Relaxed structures: P-43m Cu3TaS4(110) on R3m BaTiO3(11-20)

1 cell of Cu3TaS4(110) on 2 of BaTiO3(11-20), with [001] along [1-102]; the film is strained by +4.1% and +3.8% in the plane and −2.5% along its normal. The learned potential PET-MAD placed the film on the substrate, for up to three pairs of terminations. DFT then relaxed up to 6 Å on each side of the interface, with the rest of the substrate held and the rest of the film rigid, and the same atoms of each slab alone.

The interface (14 Ba, 15 Cu, 42 O, 20 S, 5 Ta and 14 Ti atoms), relaxed in r2SCAN+rVV10:
110
Lattice="0.0153 5.6645 0 -8.0031 0 0 0 0 51.84" pbc="T T F"
O -6.028 4.232 6.708
O -2.026 4.232 6.708
Ba -4.006 5.642 7.74
Ba -0.004 5.642 7.74
O -4.043 2.667 7.883
O -0.041 2.667 7.883
Ti -5.999 3.031 7.963
Ti -1.997 3.031 7.963
O -6.046 1.244 9.223
O -2.044 1.244 9.223
O -6.033 4.158 9.374
O -2.031 4.158 9.374
Ti -5.945 0.079 10.681
Ti -1.943 0.079 10.681
Ba -3.997 2.823 10.738
Ba 0.005 2.823 10.738
O -4.062 5.612 10.685
O -0.061 5.612 10.685
O -6.042 1.338 12.102
O -2.04 1.338 12.102
O -6.034 4.17 12.138
O -2.033 4.17 12.138
O -4.062 2.771 13.534
O -0.06 2.771 13.534
Ti -5.956 2.886 13.534
Ti -1.955 2.886 13.534
Ba -3.989 5.661 13.534
Ba 0.013 5.661 13.534
O -6.034 4.17 14.929
O -2.033 4.17 14.929
O -6.042 1.338 14.964
O -2.04 1.338 14.964
Ti -5.964 0.054 16.36
Ti -1.962 0.054 16.36
Ba -3.997 2.829 16.36
Ba 0.005 2.829 16.36
O -4.054 5.604 16.36
O -0.053 5.604 16.36
O -6.042 1.338 17.756
O -2.04 1.338 17.756
O -6.034 4.17 17.791
O -2.033 4.17 17.791
O -4.062 2.771 19.187
O -0.06 2.771 19.187
Ti -5.956 2.886 19.187
Ti -1.955 2.886 19.187
Ba -3.989 5.661 19.187
Ba 0.013 5.661 19.187
O -6.033 4.159 20.569
O -2.031 4.166 20.576
O -6.049 1.334 20.652
O -2.038 1.348 20.653
Ba -7.969 2.802 21.945
Ti -1.96 0.042 22.029
Ba -4.013 2.799 21.984
O -4.058 5.606 21.986
Ti -5.912 0.031 22.066
O -0.087 5.589 22.058
O -6.002 4.152 23.387
O -2.13 4.197 23.395
O -6.021 1.238 23.508
O -2.081 1.219 23.532
O -0.07 2.762 24.543
Ti -1.929 2.89 24.633
O -4.087 2.64 24.807
Ti -5.917 2.871 24.757
Ba -7.985 5.544 24.905
Ba -3.925 5.569 25.221
O -5.934 4.261 26.088
O -1.935 3.768 26.187
S -6.729 1.754 26.887
Cu -0.528 3.145 27.345
Ta -5.949 3.75 28.073
S -4.027 5.082 28.387
S -7.838 4.991 28.546
Cu -5.845 0.687 28.768
S -5.826 2.422 30.145
Cu -3.889 3.625 30.129
S -1.891 2.238 30.188
Cu -7.837 3.492 30.23
Cu -1.902 0.76 32.068
Ta -1.897 3.596 32.063
S -3.769 4.94 32.065
S -0.022 4.951 32.067
S -1.91 2.243 33.931
Cu -7.908 3.55 33.944
Cu -3.902 3.554 33.943
S -5.912 2.241 33.957
Cu -5.904 0.76 35.826
Ta -5.899 3.596 35.821
S -7.77 4.94 35.823
S -4.024 4.951 35.825
S -5.911 2.243 37.688
S -1.91 2.241 37.715
Cu -7.904 3.554 37.701
Cu -3.907 3.55 37.702
Cu -1.902 0.76 39.583
Ta -1.897 3.596 39.578
S -3.769 4.94 39.58
S -0.022 4.951 39.582
S -1.89 2.239 41.439
Cu -7.848 3.486 41.406
S -5.852 2.257 41.479
Cu -3.883 3.61 41.482
S -7.829 4.929 43.229
Cu -5.976 0.735 43.272
Ta -5.903 3.569 43.379
S -4.102 4.966 43.353
Cu -0.048 3.314 44.732
S -6.268 2.096 45.157

The strained slab of P-43m Cu3TaS4(110) alone (15 Cu, 20 S and 5 Ta atoms), relaxed in r2SCAN+rVV10:
40
Lattice="0.0153 5.6645 0 -8.0031 0 0 0 0 32" pbc="T T F"
S -6.678 2.079 6.792
S -4.112 4.896 8.175
Ta -6.03 3.611 8.341
Cu -5.815 0.736 8.551
S -7.826 5.036 8.609
Cu -0.148 1.653 8.658
Cu -3.846 3.681 10.112
S -1.844 2.208 10.198
S -5.76 2.339 10.308
Cu -7.764 3.554 10.345
Cu -1.89 0.752 12.096
Ta -1.885 3.588 12.091
S -3.756 4.932 12.093
S -0.01 4.943 12.095
S -5.899 2.233 13.985
S -1.897 2.235 13.958
Cu -7.896 3.542 13.972
Cu -3.89 3.546 13.971
Ta -5.886 3.588 15.848
Cu -5.892 0.752 15.853
S -7.758 4.932 15.85
S -4.011 4.943 15.852
S -5.899 2.235 17.715
S -1.898 2.233 17.742
Cu -7.892 3.546 17.728
Cu -3.895 3.542 17.729
Cu -1.89 0.752 19.61
Ta -1.885 3.588 19.606
S -3.756 4.932 19.608
S -0.01 4.943 19.61
Cu -7.835 3.478 21.434
S -5.839 2.249 21.507
S -1.878 2.231 21.467
Cu -3.871 3.602 21.509
Cu -5.964 0.728 23.299
S -7.817 4.921 23.257
Ta -5.891 3.562 23.406
S -4.09 4.958 23.38
Cu -0.035 3.306 24.759
S -6.256 2.088 25.184
